Relaxed surfaces of WZr15N16O9 (R3)

Miller indices refer to the conventional cell with roughly a = 14.5 Å, c = 8.8 Å. A slab's termination, or an adsorbate's site, needn't be the most stable one. Unless it was free, the lattice is the bulk crystal's, which may come from another functional.

A (40-41) slab (64 N, 36 O, 4 W and 60 Zr atoms), relaxed in r2SCAN with the first 73 atoms held:
164
Lattice="14.3943 0 0 7.1095 12.516 0 0 0 25.9812" pbc="T T F"
N 7.184 0.263 10.741
O 14.083 6.009 10.721
N 11.082 6.152 10.827
N 3.821 -0.001 10.939
N 5.579 2.863 10.927
O 12.181 9.415 10.916
N 19.828 9.709 10.877
N 8.842 9.671 10.995
O 21.356 12.292 11.047
W 15.15 8.818 11.193
Zr 16.148 11.736 11.206
Zr 10.484 8.245 11.282
Zr 12.725 11.384 11.319
Zr 10.855 2.022 11.424
Zr 14.098 1.971 11.381
Zr 9.318 5.052 11.388
Zr 8.942 11.746 11.385
Zr 7.12 8.475 11.473
Zr 3.689 2.112 11.624
Zr 7.433 2.185 11.682
Zr 5.31 4.92 11.687
Zr 12.608 4.896 11.704
Zr 18.18 8.616 11.73
Zr 15.917 5.292 11.755
Zr 19.501 11.649 11.772
O 8.698 7.14 11.902
N 3.321 4.206 12.006
O 5.416 7.119 11.976
N 16.196 7.472 12.01
O 1.668 1.369 12.224
N 14.609 10.328 12.193
N 14.468 3.828 12.323
N 7.343 4.403 12.391
O 9.211 0.997 12.537
O 10.899 3.813 12.542
O 17.657 10.731 12.518
N 12.495 1.214 12.575
N 10.823 8.429 13.41
N 12.398 11.454 13.406
N 9.455 5.503 13.544
N 9.04 11.405 13.51
O 6.929 1.846 13.674
N 7.14 8.616 13.694
N 3.929 1.989 13.78
N 12.675 5.545 13.83
O 5.027 5.252 13.869
N 16.083 5.508 13.948
N 18.171 8.352 13.892
N 19.93 11.216 13.88
O 14.203 8.128 14
W 7.996 4.654 14.146
Zr 3.331 4.082 14.235
Zr 8.995 7.572 14.159
Zr 2.164 0.888 14.341
Zr 5.571 7.221 14.272
Zr 16.183 7.582 14.338
Zr 14.054 10.323 14.334
Zr 14.361 4.312 14.426
Zr 10.811 10.375 14.377
Zr 12.551 0.756 14.64
Zr 7.389 10.538 14.635
Zr 18.039 10.464 14.577
Zr 5.454 0.733 14.657
Zr 8.764 1.129 14.709
Zr 11.027 4.452 14.683
Zr 12.347 7.486 14.725
O 12.657 2.955 14.929
O 15.939 2.976 14.855
N 10.562 0.043 14.959
N 9.042 3.309 14.963
N 7.456 6.164 15.146
O 16.018 9.721 15.177
N 14.424 12.181 15.276
N 1.972 0.946 7.299
N 3.575 4.196 7.627
N 5.323 7.262 7.565
O 12.141 1.136 7.842
N 16.206 7.267 7.764
N 14.318 4.248 7.906
N 18.187 10.397 7.926
O 7.05 4.106 7.96
O 7.017 10.832 8.001
N 5.514 1.345 8.122
N 8.912 1.345 8.101
N 10.877 4.165 8.088
N 12.646 7.069 8.123
W 0.73 0.162 8.31
Zr 16.172 3.363 8.33
Zr 3.589 6.217 8.268
Zr 17.708 12.436 8.337
Zr 12.661 3.049 8.376
Zr 8.969 3.391 8.499
Zr 16.579 9.191 8.518
Zr 7.215 0.268 8.607
Zr 6.746 6.184 8.554
Zr 14.566 6.263 8.626
Zr 5.343 9.136 8.615
Zr 5.137 3.342 8.693
Zr 10.898 6.205 8.72
Zr 3.824 0.369 8.756
O 12.515 11.169 8.801
O 15.742 11.254 8.833
Zr 12.462 9.019 8.857
Zr 8.647 9.577 8.942
N 10.392 8.407 9.009
N 9.131 11.682 9.22
N 14.717 1.722 9.3
O 8.791 5.58 9.388
N 7.24 8.134 9.357
O 3.251 2.257 9.528
N 14.447 8.593 9.509
O 16.321 5.079 9.63
O 18.126 8.04 9.557
N 5.25 5.408 9.672
N 10.844 0.075 10.44
N 12.449 3.077 10.475
N 9.073 3.054 10.598
N 16.616 9.688 10.609
N 0.206 0.285 15.416
O 10.452 6.596 15.49
O 9.18 9.324 15.523
N 12.463 9.576 15.534
O 10.841 12.18 15.505
N 3.596 4.239 16.432
N 16.279 7.25 16.407
N 5.21 7.257 16.375
N 2.396 1.454 16.647
N 14.294 4.485 16.597
O 6.85 10.178 16.553
N 5.627 1.312 16.693
N 18.319 10.433 16.701
N 12.708 7.025 16.828
O 12.119 1.083 16.917
O 7.035 3.902 16.89
N 11.069 4.162 16.884
N 8.869 1.366 16.974
Zr 12.833 3.048 17.027
Zr 8.996 3.468 17.072
Zr 17.635 12.36 17.064
W 0.927 0.552 17.169
Zr 16.037 3.507 17.186
Zr 16.417 9.238 17.335
Zr 14.316 12.478 17.265
Zr 6.911 6.148 17.41
Zr 10.725 6.497 17.45
Zr 14.727 6.59 17.507
Zr 5.416 8.938 17.465
Zr 3.982 0.297 17.636
Zr 5.094 3.352 17.555
Zr 3.641 6.195 17.567
Zr 12.595 9.131 17.565
Zr 8.723 9.478 17.583
O 8.921 5.479 17.926
O 15.943 11.282 17.862
N 14.546 2.052 18.005
N 10.575 8.475 18.015
O 12.624 11.343 17.983
N 8.967 11.628 17.993
N 7.255 8.117 18.166
N 14.564 8.588 18.15
N 5.286 5.295 18.4
O 16.228 5.284 18.353
O 17.974 8.249 18.36
O 4.062 2.008 18.696

A (40-41) slab (64 N, 36 O, 4 W and 60 Zr atoms), relaxed in r2SCAN with the first 67 atoms held:
164
Lattice="14.3943 0 0 7.1095 12.516 0 0 0 26.8157" pbc="T T F"
Zr 10.484 8.245 11.282
Zr 12.725 11.384 11.319
Zr 10.855 2.022 11.424
Zr 14.098 1.971 11.381
Zr 9.318 5.052 11.388
Zr 8.942 11.746 11.385
Zr 7.12 8.475 11.473
Zr 3.689 2.112 11.624
Zr 7.433 2.185 11.682
Zr 5.31 4.92 11.687
Zr 12.608 4.896 11.704
Zr 18.18 8.616 11.73
Zr 15.917 5.292 11.755
Zr 19.501 11.649 11.772
O 8.698 7.14 11.902
N 3.321 4.206 12.006
O 5.416 7.119 11.976
N 16.196 7.472 12.01
O 1.668 1.369 12.224
N 14.609 10.328 12.193
N 14.468 3.828 12.323
N 7.343 4.403 12.391
O 9.211 0.997 12.537
O 10.899 3.813 12.542
O 17.657 10.731 12.518
N 12.495 1.214 12.575
N 10.823 8.429 13.41
N 12.398 11.454 13.406
N 9.455 5.503 13.544
N 9.04 11.405 13.51
O 6.929 1.846 13.674
N 7.14 8.616 13.694
N 3.929 1.989 13.78
N 12.675 5.545 13.83
O 5.027 5.252 13.869
N 16.083 5.508 13.948
N 18.171 8.352 13.892
N 19.93 11.216 13.88
O 14.203 8.128 14
W 7.996 4.654 14.146
Zr 3.331 4.082 14.235
Zr 8.995 7.572 14.159
Zr 2.164 0.888 14.341
Zr 5.571 7.221 14.272
Zr 16.183 7.582 14.338
Zr 14.054 10.323 14.334
Zr 14.361 4.312 14.426
Zr 10.811 10.375 14.377
Zr 12.551 0.756 14.64
Zr 7.389 10.538 14.635
Zr 18.039 10.464 14.577
Zr 5.454 0.733 14.657
Zr 8.764 1.129 14.709
Zr 11.027 4.452 14.683
Zr 12.347 7.486 14.725
O 12.657 2.955 14.929
O 15.939 2.976 14.855
N 10.562 0.043 14.959
N 9.042 3.309 14.963
N 7.456 6.164 15.146
O 16.018 9.721 15.177
N 0.19 0.24 15.344
N 14.424 12.181 15.276
O 10.504 6.568 15.471
O 9.167 9.349 15.49
N 12.451 9.566 15.528
O 10.855 12.165 15.495
N 1.195 1.154 7.054
N 5.258 7.234 7.576
N 16.162 7.325 7.729
N 14.178 4.202 7.833
O 14.915 10.696 7.81
O 12.64 0.886 7.974
O 7.076 4.024 7.959
N 10.84 4.084 8.026
N 12.623 7.038 8.038
N 18.055 10.432 8.032
N 9.082 1.138 8.125
N 5.677 1.251 8.083
O 6.805 10.759 8.14
W 0.407 0.229 8.315
Zr 15.836 3.127 8.256
Zr 16.268 9.322 8.339
Zr 12.597 3.024 8.371
Zr 17.963 12.444 8.371
Zr 7.293 0.052 8.457
Zr 8.996 3.278 8.491
Zr 6.716 6.16 8.53
Zr 17.935 6.462 8.482
Zr 14.521 6.273 8.57
Zr 10.85 6.215 8.695
Zr 5.337 9.2 8.692
Zr 3.911 0.216 8.824
Zr 12.463 8.996 8.797
O 12.336 11.148 8.817
Zr 5.38 3.115 8.888
N 10.371 8.393 8.927
Zr 8.634 9.599 8.927
N 9.076 11.782 8.982
O 3.395 2.35 9.127
O 16.492 4.936 9.191
O 8.788 5.555 9.333
N 7.209 8.114 9.328
N 14.813 1.817 9.397
N 5.192 5.272 9.576
N 14.343 8.415 9.602
O 18.155 7.985 9.666
N 10.826 0.047 10.439
N 12.439 3.051 10.42
N 16.522 9.788 10.436
N 7.249 0.15 10.608
N 9.05 3.032 10.561
O 14.157 5.826 10.586
N 11.113 6.185 10.766
N 3.879 0.063 10.878
N 5.592 2.786 10.904
O 12.118 9.432 10.855
N 19.824 9.722 10.886
N 8.854 9.699 10.968
O 6.984 12.241 10.99
W 15.165 8.826 11.188
Zr 16.175 11.741 11.429
N 5.219 7.24 16.319
N 3.63 4.232 16.365
N 16.314 7.265 16.355
N 14.329 4.565 16.531
O 6.869 10.154 16.518
N 5.596 1.308 16.632
N 2.355 1.436 16.603
N 18.347 10.364 16.646
O 12.436 0.797 16.708
N 11.151 4.349 16.735
N 8.71 1.324 16.79
N 12.738 7.072 16.783
W 0.868 0.553 17.13
O 7.142 3.836 17.119
Zr 10.482 0.19 17.22
Zr 12.559 2.784 17.241
Zr 15.957 3.537 17.174
Zr 9.324 3.381 17.313
Zr 16.484 9.304 17.325
Zr 14.326 12.47 17.251
Zr 10.765 6.475 17.433
Zr 5.391 8.93 17.429
Zr 6.973 6.08 17.454
Zr 3.659 6.176 17.527
Zr 14.754 6.598 17.463
Zr 3.951 0.311 17.639
Zr 5.173 3.349 17.55
Zr 12.612 9.146 17.577
Zr 8.732 9.461 17.597
O 16.017 11.364 17.869
N 14.535 2.072 17.993
O 9.017 5.462 17.982
N 10.586 8.491 17.995
O 12.575 11.35 17.964
N 8.913 11.652 17.972
N 7.294 8.086 18.131
N 14.585 8.633 18.107
N 10.801 2.121 18.175
O 16.249 5.306 18.324
O 17.992 8.221 18.34
N 5.288 5.312 18.388
O 4.127 1.989 18.691

A (10-11) slab (32 N, 18 O, 2 W and 30 Zr atoms), relaxed in r2SCAN with the first 34 atoms held:
82
Lattice="8.8593 0 0 -2.9768 8.3442 0 0 0 28.3472" pbc="T T F"
O 1.938 3.346 11.52
N 4.013 5.245 11.479
Zr 2.693 7.034 11.54
Zr -0.231 2.887 11.64
N -0.488 4.986 11.683
N 0.584 7.616 11.712
Zr 6.143 5.05 11.797
O 0.81 0.942 11.931
Zr 3.275 4.089 13.139
N 3.592 8.29 13.052
N 3.747 1.962 13.16
Zr 5.968 2.021 13.281
O 1.959 5.894 13.26
Zr -0.102 6.352 13.311
N -2.258 6.616 13.308
Zr 8.697 0.218 13.638
N -0.788 2.361 13.635
O 5.535 4.055 13.65
N 3.894 5.524 14.697
Zr 2.75 7.407 14.827
O -0.689 4.972 14.968
N 2.3 3.457 15.132
Zr 6.052 5.636 15.146
N 0.589 7.525 15.071
Zr 3.18 1.299 15.155
N 1.094 0.976 15.268
O 5.477 1.222 15.31
Zr 0.161 2.972 15.425
O 4.893 7.622 15.434
W 3.301 4.683 16.165
N 5.061 4.248 16.7
Zr 0.155 6.187 16.734
N 2.483 6.259 16.811
N 7.837 1.96 16.887
N 0.855 1.434 7.137
O 4.912 0.499 7.762
N 5.236 7.477 7.772
Zr -0.186 3.333 7.9
N 6.577 3.33 7.962
Zr 3.129 1.492 8.125
O -0.445 5.334 8.19
Zr 6.019 5.42 8.153
O 1.951 3.341 8.308
N 4.062 5.2 8.275
Zr 3.168 7.172 8.338
W 0.368 0.479 8.546
N 2.105 0.071 9.264
N -0.432 1.97 9.49
Zr 6.109 1.997 9.473
N 1.883 6.127 9.704
N 3.947 2.197 9.836
Zr 3.005 4.309 9.764
O 6.492 6.001 9.995
Zr -0.163 6.388 10.043
O 3.507 8.28 9.997
N 6.464 2.893 11.34
Zr 2.786 1.234 11.422
Zr 0.124 0.153 16.983
N -1.956 6.442 16.971
O 3.589 1.791 17.142
Zr 5.76 2.244 17.232
O 0.468 4.186 17.242
Zr 5.808 5.486 18.597
N 0.553 7.192 18.584
O 4.911 7.544 18.648
N 1.083 1.146 18.683
Zr -0.174 2.933 18.805
N 5.463 0.902 18.89
N 6.584 3.448 18.949
O 3.715 5.133 18.947
Zr 2.738 7.111 18.878
Zr 3.218 1.069 19.168
N 0.744 4.243 20.11
N -2.1 6.208 20.227
Zr -2.596 8.289 20.232
Zr 5.929 2.176 20.356
Zr 0.069 6.348 20.364
N 3.859 2.594 20.492
Zr 2.685 4.437 20.519
O 7.886 1.454 20.679
O 2.367 0.021 20.816
N 2.209 6.487 20.774

A (11-20) slab (32 N, 18 O, 2 W and 30 Zr atoms), relaxed in r2SCAN with the first 35 atoms held:
82
Lattice="8.7878 0 0 2.9293 8.361 0 0 0 28.3389" pbc="T T F"
N 3.469 0.765 11.528
Zr 9.04 2.895 11.54
O 8.232 6.872 11.482
Zr 6.046 6.993 11.539
Zr 5.615 0.795 11.707
N 2.317 3.426 11.692
N 5.246 4.912 11.652
O 3.988 7.339 11.697
N 8.175 4.203 12.959
O 2.151 5.985 13.116
Zr 11.536 8.21 13.125
Zr 2.882 2.002 13.215
O 5.08 2.4 13.156
N 0.752 1.731 13.35
Zr 8.74 6.235 13.431
Zr 6.111 4.337 13.495
N 9.403 8.356 13.542
N 6.611 6.487 13.598
O 2.374 3.371 14.741
Zr 8.976 3.261 14.818
N 3.545 0.845 14.997
O 6.917 2.951 15.038
N 3.545 7.521 15.005
Zr 5.677 1.279 15.078
N 4.937 5.026 15.239
Zr 2.686 5.532 15.229
N 9.328 5.392 15.345
Zr 5.677 7.234 15.34
N 6.611 0.143 16.596
Zr 2.686 2.034 16.607
N 9.328 2.204 16.671
O 6.917 6.433 16.809
Zr 8.74 0.124 16.898
N 3.084 4.181 16.928
W 4.877 4.181 16.928
O 4.283 6.626 7.191
O 7.986 7.366 7.44
N 9.57 4.883 7.797
Zr 6.022 7.555 7.778
N 6.455 3.261 7.851
Zr 2.785 5.523 8.009
N 7.977 0.941 8.074
N 3.495 1.18 8.149
Zr 5.609 1.347 8.116
Zr 8.51 3.141 8.233
Zr 8.571 6.244 9.163
N 3.666 4.291 9.327
N 6.366 6.418 9.441
O 1.037 2.225 9.618
Zr 5.791 4.288 9.559
W 7.844 0.087 9.669
N 10.942 6.534 9.683
N 8.956 8.344 9.661
Zr 3.081 2.245 9.924
O 7.993 4.17 9.979
O 5.281 2.301 10.102
N 7.839 1.085 11.28
Zr 3.207 5.29 11.297
N 4.927 2.302 17.007
Zr 8.98 6.482 17.139
O 2.376 6.49 17.3
O 5.094 8.335 17.274
Zr 6.087 1.185 18.512
N 4.929 5.244 18.541
O 2.344 2.671 18.702
Zr 8.953 2.808 18.825
O 6.908 3.168 18.787
N 9.355 4.974 18.784
N 8.173 0.75 18.856
Zr 6.131 7.043 18.906
N 8.211 7.59 18.989
Zr 2.74 5.062 19.091
O 5.02 1.876 20.191
Zr 5.594 4.06 20.184
N 5.189 8.346 20.178
Zr 8.79 6.194 20.294
Zr 2.856 2.112 20.508
N 6.815 5.68 20.546
O 10.895 6.654 20.48
Zr 0.326 0.182 20.563
N 3.57 4.111 20.699
N 9.521 2.191 20.824

A (0001) slab (64 N, 36 O, 4 W and 60 Zr atoms), relaxed in r2SCAN with the first 67 atoms held:
164
Lattice="14.4817 0 0 7.2409 12.5415 0 0 0 26.4109" pbc="T T F"
W 14.482 8.361 11.318
N 16.059 7.321 11.379
N 12.793 7.515 11.379
N 14.594 10.246 11.379
O 14.826 4.204 11.522
O 10.71 10.142 11.522
O 17.91 10.737 11.522
N 9.245 0.755 11.687
O 12.294 0.81 11.744
O 1.795 1.489 11.744
N 3.272 4.158 11.687
N 9.206 7.629 11.687
O 7.633 10.242 11.744
Zr 14.161 2.147 12.057
Zr 12.894 5.308 12.119
Zr 17.92 8.512 12.119
Zr 20.024 11.19 12.057
Zr 12.632 11.263 12.119
Zr 9.261 11.746 12.057
Zr 3.743 2.126 12.253
Zr 10.769 2.179 12.253
Zr 7.211 8.237 12.253
N 0 0 12.455
Zr 7.499 1.893 12.488
Zr 5.13 5.1 12.488
Zr 9.093 5.548 12.488
Zr 16.334 5.466 12.553
Zr 11.048 8.204 12.553
Zr 16.063 11.413 12.553
N 5.658 2.969 12.84
N 9.082 3.415 12.84
N 6.983 6.157 12.84
N 3.854 0.005 12.915
N 12.55 3.335 12.915
N 5.318 9.201 12.915
N 11.152 6.055 13.052
N 18.144 6.63 13.052
N 14.15 12.398 13.052
O 14.362 6.109 13.359
O 16.492 9.383 13.359
O 12.591 9.591 13.359
W 0 0 14.248
N 14.594 1.885 14.308
N 8.818 11.502 14.308
N 20.034 11.696 14.308
O 10.71 1.781 14.451
O 3.428 2.376 14.451
O 7.585 8.384 14.451
N 16.486 4.935 14.617
N 10.513 8.338 14.617
N 16.446 11.81 14.617
O 7.633 1.881 14.674
O 5.054 4.99 14.674
O 9.036 5.67 14.674
Zr 3.438 0.151 15.048
Zr 5.542 2.829 14.986
Zr 12.632 2.902 15.048
Zr 9.261 3.385 14.986
Zr 6.92 6.327 14.986
Zr 5.653 9.488 15.048
Zr 10.984 6.307 15.182
Zr 18.01 6.359 15.182
Zr 14.451 12.417 15.182
N 7.241 4.181 15.384
Zr 14.74 6.073 15.417
Zr 12.371 9.281 15.417
Zr 16.334 9.729 15.417
O 3.706 0.211 8.291
O 12.446 3.104 8.291
O 5.571 9.227 8.291
N 5.71 3.307 8.47
N 8.762 3.291 8.47
N 7.25 5.943 8.47
O 14.319 5.887 8.516
O 16.706 9.457 8.516
O 12.421 9.739 8.516
O 7.361 0.038 8.681
O 3.593 6.148 8.681
O 10.769 6.355 8.681
N 16.381 3.424 8.947
N 9.256 9.185 8.947
N 17.808 12.475 8.947
Zr 5.388 1.106 9.015
Zr 10.83 4.113 9.015
Zr 5.505 7.323 9.015
W 7.241 4.181 9.105
Zr 12.724 6.839 9.234
Zr 16.678 7.6 9.234
Zr 14.043 10.644 9.234
Zr 14.326 3.891 9.277
Zr 18.431 10.461 9.277
Zr 10.688 10.731 9.277
Zr 9.015 1.285 9.527
Zr 3.846 4.092 9.527
Zr 8.862 7.165 9.527
N 14.482 8.361 9.528
Zr 12.249 1.049 9.587
Zr 2.025 1.409 9.587
Zr 7.449 10.083 9.587
N 14.251 1.865 9.989
N 20.223 11.41 9.989
N 8.971 11.809 9.989
N 4.006 2 10.232
N 10.747 2.469 10.232
N 12.467 5.001 10.182
N 6.97 8.073 10.232
N 18.398 8.296 10.182
N 12.579 11.785 10.182
O 7.219 2.263 10.489
O 8.913 5.121 10.489
O 5.591 5.158 10.489
Zr 16.097 3.044 15.431
Zr 9.07 9.62 15.431
Zr 18.278 12.419 15.431
N 5.354 0.8 15.942
N 11.111 4.237 15.942
N 12.881 7.095 15.924
N 5.257 7.504 15.942
N 16.378 7.608 15.924
N 14.186 10.38 15.924
N 14.167 4.062 15.991
N 18.362 10.238 15.991
N 10.916 10.783 15.991
O 2.021 1.021 16.297
O 12.587 1.239 16.297
O 7.115 10.281 16.297
W 7.241 4.181 17.18
N 10.35 0.036 17.448
N 8.851 3.247 17.39
N 5.627 3.252 17.39
N 2.097 3.561 17.448
N 7.244 6.042 17.39
N 9.276 8.945 17.448
O 15.05 6.116 17.667
O 12.253 8.991 17.667
O 16.142 9.976 17.667
Zr 14.482 4.023 18.015
Zr 10.724 10.53 18.015
Zr 18.239 10.531 18.015
Zr 5.477 0.929 18.146
Zr 10.939 4.279 18.146
Zr 13.158 7.037 18.077
Zr 5.307 7.334 18.146
Zr 16.29 7.877 18.077
Zr 13.997 10.169 18.077
Zr 12.564 1.002 18.311
Zr 1.827 1.16 18.311
Zr 7.332 10.38 18.311
Zr 9.317 1.459 18.39
Zr 3.846 3.743 18.39
Zr 8.559 7.34 18.39
N 14.397 1.99 18.611
N 12.763 5.069 18.603
N 18.192 8.519 18.603
N 12.49 11.496 18.603
N 20.042 11.473 18.611
N 9.006 11.62 18.611
O 7.397 0.927 18.781
O 4.345 5.672 18.781
O 9.981 5.943 18.781
N 3.752 1.792 19.026
N 11.054 2.353 19.026
N 6.917 8.397 19.026
N 14.482 8.361 18.98
